Relaxed structures from a DFT study of an adlayer of atomic I on Co/Si-terminated CoSi(100)

They can include metastable forms and reference structures, such as a clean host or a free molecule. Learned potentials proposed many of the starting structures, and made any amorphous part.

A slab (Co48I4Si48), relaxed in rev-vdW-DF2 with the first 48 atoms held:
100
Lattice="12.4992 0 0 -3.1248 9.3744 0 0 0 22.5" pbc="T T F"
Co 0 2.219 6
Co 6.25 2.219 6
Co 3.125 5.344 6
Co 9.374 5.344 6
Co 0 8.469 6
Co 6.25 8.469 6
Si 0.983 0 6.055
Si 7.232 0 6.055
Si 4.107 3.125 6.055
Si 10.357 3.125 6.055
Si 0.983 6.25 6.055
Si 7.232 6.25 6.055
Si 4.687 0.58 6.874
Si 10.937 0.58 6.874
Co 2.468 1.562 6.929
Co 8.718 1.562 6.929
Si 1.562 3.704 6.874
Si 7.812 3.704 6.874
Co -0.657 4.687 6.929
Co 5.593 4.687 6.929
Si -1.562 6.829 6.874
Si 4.687 6.829 6.874
Co 2.468 7.812 6.929
Co 8.718 7.812 6.929
Co 4.687 2.468 8.21
Co 10.937 2.468 8.21
Co 1.562 5.593 8.21
Co 7.812 5.593 8.21
Co -1.562 8.718 8.21
Co 4.687 8.718 8.21
Si 0.58 1.562 8.264
Si 6.829 1.562 8.264
Si 3.704 4.687 8.264
Si 9.954 4.687 8.264
Si 0.58 7.812 8.264
Si 6.829 7.812 8.264
Co 5.344 0 9.139
Co 11.594 0 9.139
Si 3.125 0.983 9.084
Si 9.374 0.983 9.084
Co 2.219 3.125 9.139
Co 8.469 3.125 9.139
Si 0 4.107 9.084
Si 6.25 4.107 9.084
Co -0.906 6.25 9.139
Co 5.344 6.25 9.139
Si 3.125 7.232 9.084
Si 9.374 7.232 9.084
Co 0.013 2.224 10.425
Co 6.266 2.216 10.424
Co 3.141 5.343 10.417
Co 9.391 5.34 10.416
Co 0.012 8.469 10.425
Co 6.263 8.46 10.42
Si 4.114 3.115 10.482
Si 10.363 3.123 10.495
Si 0.989 6.244 10.482
Si 7.232 6.243 10.489
Si -2.135 9.372 10.488
Si 4.107 9.362 10.487
Si 4.709 0.555 11.329
Si 10.94 0.566 11.303
Co 2.487 1.538 11.334
Co 8.737 1.522 11.302
Si 1.581 3.687 11.321
Si 7.822 3.677 11.3
Co -0.639 4.667 11.341
Co 5.613 4.652 11.331
Si -1.552 6.817 11.325
Si 4.706 6.8 11.322
Co 2.485 7.782 11.333
Co 8.731 7.785 11.304
Co 4.724 2.488 12.586
Co 10.99 2.493 12.617
Co 1.602 5.625 12.588
Co 7.855 5.595 12.588
Co 4.718 8.724 12.589
Co -1.523 8.764 12.608
Si 0.592 1.543 12.805
Si 6.827 1.52 12.834
Si 3.694 4.646 12.78
Si 9.962 4.663 12.8
Si 0.568 7.771 12.781
Si 6.831 7.771 12.836
Co 8.462 3.046 13.396
Co 8.448 9.309 13.409
Si 3.25 0.932 13.546
Si 9.467 0.924 13.453
Co 2.218 3.042 13.464
Si 6.365 4.025 13.531
Si 0.133 4.067 13.54
Co 5.338 6.144 13.461
Co -0.934 6.18 13.482
Si 3.241 7.159 13.544
Si 9.461 7.201 13.453
Co 2.207 9.271 13.471
I 2.423 2.053 15.865
I -0.716 5.124 15.867
I 5.643 5.204 15.874
I 2.477 8.302 15.876

A slab (Co48I4Si48), relaxed in rev-vdW-DF2 with the first 48 atoms held:
100
Lattice="12.4992 0 0 -3.1248 9.3744 0 0 0 22.5" pbc="T T F"
Co 0 2.219 6
Co 6.25 2.219 6
Co 3.125 5.344 6
Co 9.374 5.344 6
Co 0 8.469 6
Co 6.25 8.469 6
Si 0.983 0 6.055
Si 7.232 0 6.055
Si 4.107 3.125 6.055
Si 10.357 3.125 6.055
Si 0.983 6.25 6.055
Si 7.232 6.25 6.055
Si 4.687 0.58 6.874
Si 10.937 0.58 6.874
Co 2.468 1.562 6.929
Co 8.718 1.562 6.929
Si 1.562 3.704 6.874
Si 7.812 3.704 6.874
Co -0.657 4.687 6.929
Co 5.593 4.687 6.929
Si -1.562 6.829 6.874
Si 4.687 6.829 6.874
Co 2.468 7.812 6.929
Co 8.718 7.812 6.929
Co 4.687 2.468 8.21
Co 10.937 2.468 8.21
Co 1.562 5.593 8.21
Co 7.812 5.593 8.21
Co -1.562 8.718 8.21
Co 4.687 8.718 8.21
Si 0.58 1.562 8.264
Si 6.829 1.562 8.264
Si 3.704 4.687 8.264
Si 9.954 4.687 8.264
Si 0.58 7.812 8.264
Si 6.829 7.812 8.264
Co 5.344 0 9.139
Co 11.594 0 9.139
Si 3.125 0.983 9.084
Si 9.374 0.983 9.084
Co 2.219 3.125 9.139
Co 8.469 3.125 9.139
Si 0 4.107 9.084
Si 6.25 4.107 9.084
Co -0.906 6.25 9.139
Co 5.344 6.25 9.139
Si 3.125 7.232 9.084
Si 9.374 7.232 9.084
Co 0.017 2.222 10.422
Co 6.267 2.222 10.422
Co 3.137 5.336 10.419
Co 9.386 5.336 10.419
Co 0.013 8.473 10.424
Co 6.263 8.473 10.424
Si 4.116 3.122 10.491
Si 10.366 3.122 10.491
Si 0.983 6.245 10.482
Si 7.232 6.245 10.482
Si -2.136 9.371 10.483
Si 4.113 9.371 10.483
Si 4.698 0.566 11.305
Si 10.947 0.566 11.305
Co 2.493 1.551 11.328
Co 8.743 1.551 11.328
Si 1.571 3.683 11.331
Si 7.821 3.683 11.33
Co -0.645 4.67 11.332
Co 5.605 4.67 11.332
Si -1.559 6.804 11.323
Si 4.691 6.804 11.324
Co 2.47 7.783 11.296
Co 8.72 7.783 11.296
Co 4.761 2.486 12.62
Co 11.011 2.486 12.62
Co 1.597 5.608 12.594
Co 7.847 5.609 12.594
Co -1.542 8.711 12.585
Co 4.707 8.711 12.585
Si 0.614 1.513 12.814
Si 6.863 1.513 12.814
Si 3.703 4.637 12.798
Si 9.952 4.637 12.798
Si 0.585 7.762 12.85
Si 6.835 7.762 12.85
Co 2.208 9.301 13.406
Co 8.458 9.301 13.405
Si 3.227 0.902 13.475
Si 9.477 0.902 13.475
Co 2.239 2.998 13.498
Co 8.488 2.999 13.498
Si 0.102 4.062 13.545
Si 6.352 4.061 13.544
Co -0.912 6.124 13.491
Co 5.338 6.124 13.491
Si 3.179 7.182 13.5
Si 9.428 7.182 13.5
I 1.372 3.3 15.889
I 7.623 3.302 15.89
I -1.787 6.573 15.861
I 4.462 6.572 15.861

A slab (Co48I4Si48), relaxed in rev-vdW-DF2 with the first 48 atoms held:
100
Lattice="12.4992 0 0 -3.1248 9.3744 0 0 0 22.5" pbc="T T F"
Co 0 2.219 6
Co 6.25 2.219 6
Co 3.125 5.344 6
Co 9.374 5.344 6
Co 0 8.469 6
Co 6.25 8.469 6
Si 0.983 0 6.055
Si 7.232 0 6.055
Si 4.107 3.125 6.055
Si 10.357 3.125 6.055
Si 0.983 6.25 6.055
Si 7.232 6.25 6.055
Si 4.687 0.58 6.874
Si 10.937 0.58 6.874
Co 2.468 1.562 6.929
Co 8.718 1.562 6.929
Si 1.562 3.704 6.874
Si 7.812 3.704 6.874
Co -0.657 4.687 6.929
Co 5.593 4.687 6.929
Si -1.562 6.829 6.874
Si 4.687 6.829 6.874
Co 2.468 7.812 6.929
Co 8.718 7.812 6.929
Co 4.687 2.468 8.21
Co 10.937 2.468 8.21
Co 1.562 5.593 8.21
Co 7.812 5.593 8.21
Co -1.562 8.718 8.21
Co 4.687 8.718 8.21
Si 0.58 1.562 8.264
Si 6.829 1.562 8.264
Si 3.704 4.687 8.264
Si 9.954 4.687 8.264
Si 0.58 7.812 8.264
Si 6.829 7.812 8.264
Co 5.344 0 9.139
Co 11.594 0 9.139
Si 3.125 0.983 9.084
Si 9.374 0.983 9.084
Co 2.219 3.125 9.139
Co 8.469 3.125 9.139
Si 0 4.107 9.084
Si 6.25 4.107 9.084
Co -0.906 6.25 9.139
Co 5.344 6.25 9.139
Si 3.125 7.232 9.084
Si 9.374 7.232 9.084
Co 0.018 2.214 10.415
Co 6.265 2.218 10.424
Co 3.139 5.349 10.423
Co 9.388 5.335 10.42
Co 0.011 8.472 10.422
Co 6.266 8.468 10.425
Si 4.116 3.123 10.48
Si 10.358 3.115 10.492
Si 0.989 6.25 10.481
Si 7.23 6.238 10.486
Si -2.138 9.372 10.494
Si 4.114 9.367 10.486
Si 4.701 0.567 11.325
Si 10.95 0.555 11.303
Co 8.747 1.531 11.337
Co 2.482 1.556 11.327
Si 1.565 3.687 11.325
Si 7.831 3.675 11.322
Co -0.651 4.656 11.302
Co 5.609 4.658 11.335
Si -1.558 6.813 11.3
Si 4.708 6.809 11.327
Co 2.482 7.795 11.332
Co 8.735 7.771 11.302
Co 4.734 2.509 12.599
Co 10.998 2.477 12.6
Co 1.594 5.611 12.582
Co 7.84 5.598 12.588
Co -1.514 8.732 12.615
Co 4.719 8.739 12.593
Si 0.603 1.529 12.818
Si 6.824 1.516 12.78
Si 3.698 4.65 12.788
Si 9.951 4.645 12.84
Si 0.596 7.78 12.805
Si 6.826 7.774 12.839
Co -0.923 6.178 13.406
Si 9.461 7.164 13.449
Co 8.466 9.295 13.398
Si 3.236 0.947 13.479
Si 9.496 0.903 13.536
Co 2.226 3.016 13.5
Co 8.461 3.019 13.467
Si 6.364 4.043 13.547
Si 0.077 4.076 13.501
Co 5.329 6.153 13.466
Si 3.236 7.169 13.536
Co 2.199 9.294 13.481
I 8.775 2.095 15.88
I 1.351 3.449 15.871
I 5.591 5.181 15.875
I 2.422 8.27 15.871

A slab (Co48I5Si48), relaxed in rev-vdW-DF2 with the first 48 atoms held:
101
Lattice="12.4992 0 0 -3.1248 9.3744 0 0 0 22.5" pbc="T T F"
Co 0 2.219 6
Co 6.25 2.219 6
Co 3.125 5.344 6
Co 9.374 5.344 6
Co 0 8.469 6
Co 6.25 8.469 6
Si 0.983 0 6.055
Si 7.232 0 6.055
Si 4.107 3.125 6.055
Si 10.357 3.125 6.055
Si 0.983 6.25 6.055
Si 7.232 6.25 6.055
Si 4.687 0.58 6.874
Si 10.937 0.58 6.874
Co 2.468 1.562 6.929
Co 8.718 1.562 6.929
Si 1.562 3.704 6.874
Si 7.812 3.704 6.874
Co -0.657 4.687 6.929
Co 5.593 4.687 6.929
Si -1.562 6.829 6.874
Si 4.687 6.829 6.874
Co 2.468 7.812 6.929
Co 8.718 7.812 6.929
Co 4.687 2.468 8.21
Co 10.937 2.468 8.21
Co 1.562 5.593 8.21
Co 7.812 5.593 8.21
Co -1.562 8.718 8.21
Co 4.687 8.718 8.21
Si 0.58 1.562 8.264
Si 6.829 1.562 8.264
Si 3.704 4.687 8.264
Si 9.954 4.687 8.264
Si 0.58 7.812 8.264
Si 6.829 7.812 8.264
Co 5.344 0 9.139
Co 11.594 0 9.139
Si 3.125 0.983 9.084
Si 9.374 0.983 9.084
Co 2.219 3.125 9.139
Co 8.469 3.125 9.139
Si 0 4.107 9.084
Si 6.25 4.107 9.084
Co -0.906 6.25 9.139
Co 5.344 6.25 9.139
Si 3.125 7.232 9.084
Si 9.374 7.232 9.084
Co 0.015 2.223 10.421
Co 6.268 2.219 10.42
Co 3.14 5.345 10.418
Co 9.387 5.335 10.42
Co 0.013 8.472 10.417
Co 6.266 8.472 10.425
Si 4.116 3.119 10.481
Si 10.364 3.122 10.492
Si 0.987 6.244 10.481
Si 7.235 6.245 10.485
Si -2.135 9.371 10.486
Si 4.112 9.368 10.482
Si 4.695 0.554 11.327
Si 10.948 0.564 11.307
Co 8.74 1.545 11.332
Co 2.484 1.551 11.323
Si 1.571 3.683 11.328
Si 7.82 3.678 11.329
Co -0.645 4.672 11.332
Co 5.606 4.668 11.324
Si -1.561 6.807 11.322
Si 4.696 6.798 11.328
Co 2.47 7.792 11.321
Co 8.728 7.784 11.299
Co 4.736 2.47 12.594
Co 11.004 2.483 12.62
Co 1.604 5.601 12.596
Co 7.849 5.599 12.595
Co -1.521 8.725 12.594
Co 4.71 8.701 12.585
Si 0.609 1.518 12.816
Si 6.839 1.49 12.802
Si 3.71 4.628 12.795
Si 9.953 4.629 12.807
Si 0.581 7.753 12.803
Si 6.839 7.757 12.854
Co 8.459 9.299 13.41
Si 3.217 0.915 13.539
Si 9.477 0.889 13.476
Co 2.242 3.003 13.49
Co 8.476 2.979 13.498
Si 6.34 4.03 13.534
Si 0.102 4.06 13.546
Co -0.912 6.128 13.491
Co 5.355 6.104 13.491
Si 3.207 7.154 13.537
Si 9.439 7.186 13.504
Co 2.23 9.238 13.487
I 4.55 0.202 15.881
I 1.375 3.303 15.88
I 7.665 3.312 15.889
I -1.762 6.538 15.865
I 4.516 6.452 15.88

A slab (Co48I5Si48), relaxed in rev-vdW-DF2 with the first 48 atoms held:
101
Lattice="12.4992 0 0 -3.1248 9.3744 0 0 0 22.5" pbc="T T F"
Co 0 2.219 6
Co 6.25 2.219 6
Co 3.125 5.344 6
Co 9.374 5.344 6
Co 0 8.469 6
Co 6.25 8.469 6
Si 0.983 0 6.055
Si 7.232 0 6.055
Si 4.107 3.125 6.055
Si 10.357 3.125 6.055
Si 0.983 6.25 6.055
Si 7.232 6.25 6.055
Si 4.687 0.58 6.874
Si 10.937 0.58 6.874
Co 2.468 1.562 6.929
Co 8.718 1.562 6.929
Si 1.562 3.704 6.874
Si 7.812 3.704 6.874
Co -0.657 4.687 6.929
Co 5.593 4.687 6.929
Si -1.562 6.829 6.874
Si 4.687 6.829 6.874
Co 2.468 7.812 6.929
Co 8.718 7.812 6.929
Co 4.687 2.468 8.21
Co 10.937 2.468 8.21
Co 1.562 5.593 8.21
Co 7.812 5.593 8.21
Co -1.562 8.718 8.21
Co 4.687 8.718 8.21
Si 0.58 1.562 8.264
Si 6.829 1.562 8.264
Si 3.704 4.687 8.264
Si 9.954 4.687 8.264
Si 0.58 7.812 8.264
Si 6.829 7.812 8.264
Co 5.344 0 9.139
Co 11.594 0 9.139
Si 3.125 0.983 9.084
Si 9.374 0.983 9.084
Co 2.219 3.125 9.139
Co 8.469 3.125 9.139
Si 0 4.107 9.084
Si 6.25 4.107 9.084
Co -0.906 6.25 9.139
Co 5.344 6.25 9.139
Si 3.125 7.232 9.084
Si 9.374 7.232 9.084
Co 0.017 2.217 10.422
Co 6.261 2.219 10.424
Co 3.144 5.347 10.417
Co 9.39 5.343 10.417
Co 0.014 8.461 10.415
Co 6.266 8.47 10.417
Si 4.115 3.121 10.487
Si 10.362 3.115 10.485
Si 0.988 6.244 10.489
Si 7.239 6.243 10.482
Si -2.142 9.365 10.485
Si 4.113 9.368 10.485
Si 4.698 0.562 11.326
Si 10.956 0.554 11.328
Co 2.484 1.528 11.3
Co 8.735 1.534 11.332
Si 1.573 3.68 11.303
Si 7.827 3.68 11.323
Co -0.636 4.654 11.331
Co 5.613 4.662 11.333
Si -1.548 6.8 11.318
Si 4.704 6.811 11.321
Co 2.482 7.788 11.34
Co 8.735 7.782 11.332
Co 4.728 2.509 12.605
Co 10.972 2.485 12.588
Co 1.612 5.597 12.59
Co 7.853 5.617 12.584
Co -1.529 8.731 12.586
Co 4.724 8.747 12.589
Si 0.578 1.525 12.839
Si 6.817 1.518 12.789
Si 9.941 4.639 12.786
Si 3.713 4.667 12.806
Si 0.569 7.764 12.789
Si 6.818 7.774 12.782
Si 3.211 0.94 13.448
Co 2.212 3.048 13.406
Si 9.493 0.92 13.543
Co 8.456 3.022 13.466
Si 0.117 4.032 13.532
Si 6.376 4.057 13.544
Co -0.914 6.143 13.459
Co 5.343 6.166 13.461
Si 3.248 7.178 13.537
Si 9.491 7.16 13.54
Co 2.183 9.285 13.484
Co 8.458 9.271 13.469
I 8.724 2.087 15.87
I -0.627 5.23 15.869
I 5.559 5.182 15.865
I 2.473 8.3 15.874
I 8.736 8.309 15.875

A slab (Co48I5Si48), relaxed in rev-vdW-DF2 with the first 48 atoms held:
101
Lattice="12.4992 0 0 -3.1248 9.3744 0 0 0 22.5" pbc="T T F"
Co 0 2.219 6
Co 6.25 2.219 6
Co 3.125 5.344 6
Co 9.374 5.344 6
Co 0 8.469 6
Co 6.25 8.469 6
Si 0.983 0 6.055
Si 7.232 0 6.055
Si 4.107 3.125 6.055
Si 10.357 3.125 6.055
Si 0.983 6.25 6.055
Si 7.232 6.25 6.055
Si 4.687 0.58 6.874
Si 10.937 0.58 6.874
Co 2.468 1.562 6.929
Co 8.718 1.562 6.929
Si 1.562 3.704 6.874
Si 7.812 3.704 6.874
Co -0.657 4.687 6.929
Co 5.593 4.687 6.929
Si -1.562 6.829 6.874
Si 4.687 6.829 6.874
Co 2.468 7.812 6.929
Co 8.718 7.812 6.929
Co 4.687 2.468 8.21
Co 10.937 2.468 8.21
Co 1.562 5.593 8.21
Co 7.812 5.593 8.21
Co -1.562 8.718 8.21
Co 4.687 8.718 8.21
Si 0.58 1.562 8.264
Si 6.829 1.562 8.264
Si 3.704 4.687 8.264
Si 9.954 4.687 8.264
Si 0.58 7.812 8.264
Si 6.829 7.812 8.264
Co 5.344 0 9.139
Co 11.594 0 9.139
Si 3.125 0.983 9.084
Si 9.374 0.983 9.084
Co 2.219 3.125 9.139
Co 8.469 3.125 9.139
Si 0 4.107 9.084
Si 6.25 4.107 9.084
Co -0.906 6.25 9.139
Co 5.344 6.25 9.139
Si 3.125 7.232 9.084
Si 9.374 7.232 9.084
Co 0.014 2.211 10.413
Co 6.265 2.222 10.425
Co 3.139 5.348 10.419
Co 9.389 5.343 10.425
Co 0.019 8.47 10.414
Co 6.264 8.467 10.425
Si 4.113 3.123 10.479
Si 10.357 3.114 10.487
Si 0.988 6.246 10.481
Si 7.237 6.242 10.489
Si -2.138 9.365 10.492
Si 4.117 9.373 10.482
Si 4.692 0.557 11.33
Si 10.954 0.553 11.32
Co 2.474 1.543 11.322
Co 8.741 1.534 11.339
Si 1.565 3.678 11.318
Si 7.831 3.682 11.328
Co -0.65 4.65 11.298
Co 5.605 4.665 11.334
Si -1.548 6.804 11.304
Si 4.701 6.812 11.327
Co 2.482 7.803 11.32
Co 8.745 7.779 11.336
Co 4.719 2.48 12.584
Co 10.98 2.486 12.595
Co 1.592 5.593 12.581
Co 7.838 5.608 12.595
Co -1.497 8.717 12.601
Co 4.732 8.752 12.599
Si 0.576 1.51 12.803
Si 6.824 1.521 12.791
Si 3.704 4.631 12.798
Si 9.945 4.651 12.848
Si 0.61 7.768 12.822
Si 6.82 7.762 12.79
Co -0.907 6.166 13.408
Si 3.224 0.928 13.534
Si 9.496 0.918 13.548
Co 2.219 2.998 13.479
Co 8.453 3.023 13.473
Si 0.07 4.049 13.494
Si 6.355 4.037 13.54
Co 5.313 6.153 13.482
Si 3.223 7.172 13.47
Si 9.49 7.151 13.53
Co 2.238 9.252 13.498
Co 8.464 9.267 13.459
I 1.33 3.437 15.848
I 4.549 0.227 15.893
I 8.73 2.06 15.879
I 5.569 5.154 15.876
I 8.809 8.371 15.874

A slab (Co48I5Si48), relaxed in rev-vdW-DF2 with the first 48 atoms held:
101
Lattice="12.4992 0 0 -3.1248 9.3744 0 0 0 22.5" pbc="T T F"
Co 0 2.219 6
Co 6.25 2.219 6
Co 3.125 5.344 6
Co 9.374 5.344 6
Co 0 8.469 6
Co 6.25 8.469 6
Si 0.983 0 6.055
Si 7.232 0 6.055
Si 4.107 3.125 6.055
Si 10.357 3.125 6.055
Si 0.983 6.25 6.055
Si 7.232 6.25 6.055
Si 4.687 0.58 6.874
Si 10.937 0.58 6.874
Co 2.468 1.562 6.929
Co 8.718 1.562 6.929
Si 1.562 3.704 6.874
Si 7.812 3.704 6.874
Co -0.657 4.687 6.929
Co 5.593 4.687 6.929
Si -1.562 6.829 6.874
Si 4.687 6.829 6.874
Co 2.468 7.812 6.929
Co 8.718 7.812 6.929
Co 4.687 2.468 8.21
Co 10.937 2.468 8.21
Co 1.562 5.593 8.21
Co 7.812 5.593 8.21
Co -1.562 8.718 8.21
Co 4.687 8.718 8.21
Si 0.58 1.562 8.264
Si 6.829 1.562 8.264
Si 3.704 4.687 8.264
Si 9.954 4.687 8.264
Si 0.58 7.812 8.264
Si 6.829 7.812 8.264
Co 5.344 0 9.139
Co 11.594 0 9.139
Si 3.125 0.983 9.084
Si 9.374 0.983 9.084
Co 2.219 3.125 9.139
Co 8.469 3.125 9.139
Si 0 4.107 9.084
Si 6.25 4.107 9.084
Co -0.906 6.25 9.139
Co 5.344 6.25 9.139
Si 3.125 7.232 9.084
Si 9.374 7.232 9.084
Co 0.018 2.221 10.414
Co 6.264 2.218 10.419
Co 3.14 5.344 10.425
Co 9.391 5.337 10.414
Co 0.015 8.472 10.423
Co 6.265 8.466 10.424
Si 4.115 3.119 10.485
Si 10.36 3.119 10.487
Si 0.991 6.247 10.483
Si 7.233 6.237 10.488
Si -2.135 9.372 10.481
Si 4.111 9.364 10.486
Si 4.702 0.559 11.324
Si 10.948 0.552 11.3
Co 2.484 1.543 11.332
Co 8.736 1.527 11.331
Si 1.576 3.69 11.325
Si 7.829 3.678 11.32
Co -0.646 4.676 11.325
Co 5.619 4.659 11.338
Si -1.559 6.807 11.324
Si 4.707 6.804 11.329
Co 2.484 7.784 11.336
Co 8.727 7.775 11.297
Co 4.723 2.493 12.591
Co 10.981 2.462 12.586
Co 1.604 5.63 12.602
Co 7.861 5.611 12.597
Co -1.528 8.729 12.581
Co 4.719 8.733 12.59
Si 0.594 1.528 12.805
Si 6.814 1.519 12.79
Si 3.697 4.643 12.782
Si 9.956 4.634 12.805
Si 0.573 7.769 12.8
Si 6.823 7.773 12.843
Co 8.465 9.291 13.407
Si 3.237 0.921 13.536
Si 9.485 0.898 13.525
Co 2.2 3.041 13.479
Co 8.466 3.017 13.454
Si 6.372 4.036 13.545
Si 0.103 4.053 13.472
Co -0.909 6.123 13.499
Co 5.331 6.145 13.475
Si 3.241 7.175 13.547
Si 9.447 7.185 13.495
Co 2.204 9.278 13.465
I 2.42 2.023 15.873
I 8.803 2.109 15.869
I 5.622 5.188 15.879
I -1.793 6.562 15.863
I 2.455 8.324 15.871

A slab (Co48I6Si48), relaxed in rev-vdW-DF2 with the first 48 atoms held:
102
Lattice="12.4992 0 0 -3.1248 9.3744 0 0 0 22.5" pbc="T T F"
Co 0 2.219 6
Co 6.25 2.219 6
Co 3.125 5.344 6
Co 9.374 5.344 6
Co 0 8.469 6
Co 6.25 8.469 6
Si 0.983 0 6.055
Si 7.232 0 6.055
Si 4.107 3.125 6.055
Si 10.357 3.125 6.055
Si 0.983 6.25 6.055
Si 7.232 6.25 6.055
Si 4.687 0.58 6.874
Si 10.937 0.58 6.874
Co 2.468 1.562 6.929
Co 8.718 1.562 6.929
Si 1.562 3.704 6.874
Si 7.812 3.704 6.874
Co -0.657 4.687 6.929
Co 5.593 4.687 6.929
Si -1.562 6.829 6.874
Si 4.687 6.829 6.874
Co 2.468 7.812 6.929
Co 8.718 7.812 6.929
Co 4.687 2.468 8.21
Co 10.937 2.468 8.21
Co 1.562 5.593 8.21
Co 7.812 5.593 8.21
Co -1.562 8.718 8.21
Co 4.687 8.718 8.21
Si 0.58 1.562 8.264
Si 6.829 1.562 8.264
Si 3.704 4.687 8.264
Si 9.954 4.687 8.264
Si 0.58 7.812 8.264
Si 6.829 7.812 8.264
Co 5.344 0 9.139
Co 11.594 0 9.139
Si 3.125 0.983 9.084
Si 9.374 0.983 9.084
Co 2.219 3.125 9.139
Co 8.469 3.125 9.139
Si 0 4.107 9.084
Si 6.25 4.107 9.084
Co -0.906 6.25 9.139
Co 5.344 6.25 9.139
Si 3.125 7.232 9.084
Si 9.374 7.232 9.084
Co 0.016 2.22 10.419
Co 6.265 2.22 10.419
Co 3.141 5.345 10.419
Co 9.39 5.345 10.419
Co 0.016 8.47 10.419
Co 6.265 8.47 10.419
Si 4.114 3.12 10.483
Si 10.364 3.12 10.483
Si 0.99 6.244 10.483
Si 7.239 6.245 10.483
Si -2.135 9.369 10.483
Si 4.114 9.369 10.483
Si 4.695 0.552 11.327
Si 10.945 0.552 11.327
Co 2.481 1.545 11.325
Co 8.731 1.545 11.325
Si 1.57 3.677 11.327
Si 7.82 3.677 11.327
Co -0.644 4.67 11.325
Co 5.606 4.67 11.326
Si -1.555 6.802 11.327
Si 4.695 6.802 11.327
Co 2.481 7.794 11.325
Co 8.731 7.794 11.325
Co 4.729 2.466 12.596
Co 10.979 2.466 12.596
Co 1.604 5.591 12.596
Co 7.854 5.591 12.596
Co -1.52 8.716 12.596
Co 4.729 8.716 12.596
Si 0.585 1.496 12.806
Si 6.835 1.496 12.806
Si 3.71 4.621 12.806
Si 9.96 4.621 12.806
Si 0.585 7.745 12.806
Si 6.835 7.746 12.806
Si 3.215 0.905 13.537
Si 9.465 0.905 13.537
Co 2.23 2.984 13.489
Co 8.479 2.984 13.489
Si 0.091 4.03 13.537
Si 6.34 4.03 13.537
Co -0.895 6.109 13.489
Co 5.354 6.109 13.489
Si 3.216 7.154 13.537
Si 9.465 7.154 13.537
Co 2.23 9.234 13.489
Co 8.479 9.234 13.489
I 4.537 0.196 15.88
I 10.788 0.199 15.88
I 1.413 3.322 15.879
I 7.662 3.321 15.88
I -1.713 6.447 15.88
I 4.538 6.445 15.88

A slab (Co48I6Si48), relaxed in rev-vdW-DF2 with the first 48 atoms held:
102
Lattice="12.4992 0 0 -3.1248 9.3744 0 0 0 22.5" pbc="T T F"
Co 0 2.219 6
Co 6.25 2.219 6
Co 3.125 5.344 6
Co 9.374 5.344 6
Co 0 8.469 6
Co 6.25 8.469 6
Si 0.983 0 6.055
Si 7.232 0 6.055
Si 4.107 3.125 6.055
Si 10.357 3.125 6.055
Si 0.983 6.25 6.055
Si 7.232 6.25 6.055
Si 4.687 0.58 6.874
Si 10.937 0.58 6.874
Co 2.468 1.562 6.929
Co 8.718 1.562 6.929
Si 1.562 3.704 6.874
Si 7.812 3.704 6.874
Co -0.657 4.687 6.929
Co 5.593 4.687 6.929
Si -1.562 6.829 6.874
Si 4.687 6.829 6.874
Co 2.468 7.812 6.929
Co 8.718 7.812 6.929
Co 4.687 2.468 8.21
Co 10.937 2.468 8.21
Co 1.562 5.593 8.21
Co 7.812 5.593 8.21
Co -1.562 8.718 8.21
Co 4.687 8.718 8.21
Si 0.58 1.562 8.264
Si 6.829 1.562 8.264
Si 3.704 4.687 8.264
Si 9.954 4.687 8.264
Si 0.58 7.812 8.264
Si 6.829 7.812 8.264
Co 5.344 0 9.139
Co 11.594 0 9.139
Si 3.125 0.983 9.084
Si 9.374 0.983 9.084
Co 2.219 3.125 9.139
Co 8.469 3.125 9.139
Si 0 4.107 9.084
Si 6.25 4.107 9.084
Co -0.906 6.25 9.139
Co 5.344 6.25 9.139
Si 3.125 7.232 9.084
Si 9.374 7.232 9.084
Co 0.016 2.218 10.417
Co 6.266 2.217 10.417
Co 3.141 5.342 10.417
Co 9.391 5.342 10.417
Co 0.016 8.467 10.417
Co 6.266 8.467 10.417
Si 4.113 3.116 10.484
Si 10.363 3.116 10.484
Si 0.988 6.241 10.484
Si 7.238 6.241 10.484
Si -2.137 9.366 10.484
Si 4.113 9.365 10.484
Si 4.701 0.552 11.323
Si 10.951 0.552 11.323
Co 2.487 1.531 11.332
Co 8.736 1.531 11.332
Si 1.576 3.677 11.323
Si 7.826 3.677 11.323
Co -0.638 4.656 11.331
Co 5.611 4.656 11.332
Si -1.549 6.802 11.323
Si 4.701 6.802 11.323
Co 2.487 7.781 11.332
Co 8.736 7.781 11.332
Co 4.725 2.487 12.586
Co 10.975 2.487 12.586
Co 1.601 5.612 12.586
Co 7.85 5.612 12.586
Co -1.524 8.737 12.586
Co 4.725 8.737 12.586
Si 0.566 1.515 12.788
Si 6.816 1.516 12.788
Si 3.691 4.64 12.789
Si 9.941 4.64 12.789
Si 0.566 7.765 12.789
Si 6.816 7.765 12.788
Si 3.244 0.916 13.54
Si 9.494 0.916 13.54
Co 2.207 3.016 13.467
Co 8.457 3.017 13.466
Si 0.12 4.041 13.539
Si 6.369 4.041 13.54
Co -0.918 6.141 13.466
Co 5.332 6.141 13.466
Si 3.244 7.166 13.54
Si 9.494 7.165 13.54
Co 2.207 9.267 13.467
Co 8.457 9.266 13.466
I 2.487 2.098 15.869
I 8.737 2.099 15.869
I -0.637 5.222 15.869
I 5.611 5.221 15.869
I 2.488 8.349 15.87
I 8.737 8.347 15.869
